Relaxed crystal structures

Ti3Sn (Pm-3m), relaxed in PBEsol:
{"group": "Pm-3m", "cell": {"a": 4.113}, "sites": [["Ti", "3c", 0, 0.5, 0.5], ["Sn", "1a", 0, 0, 0]]}
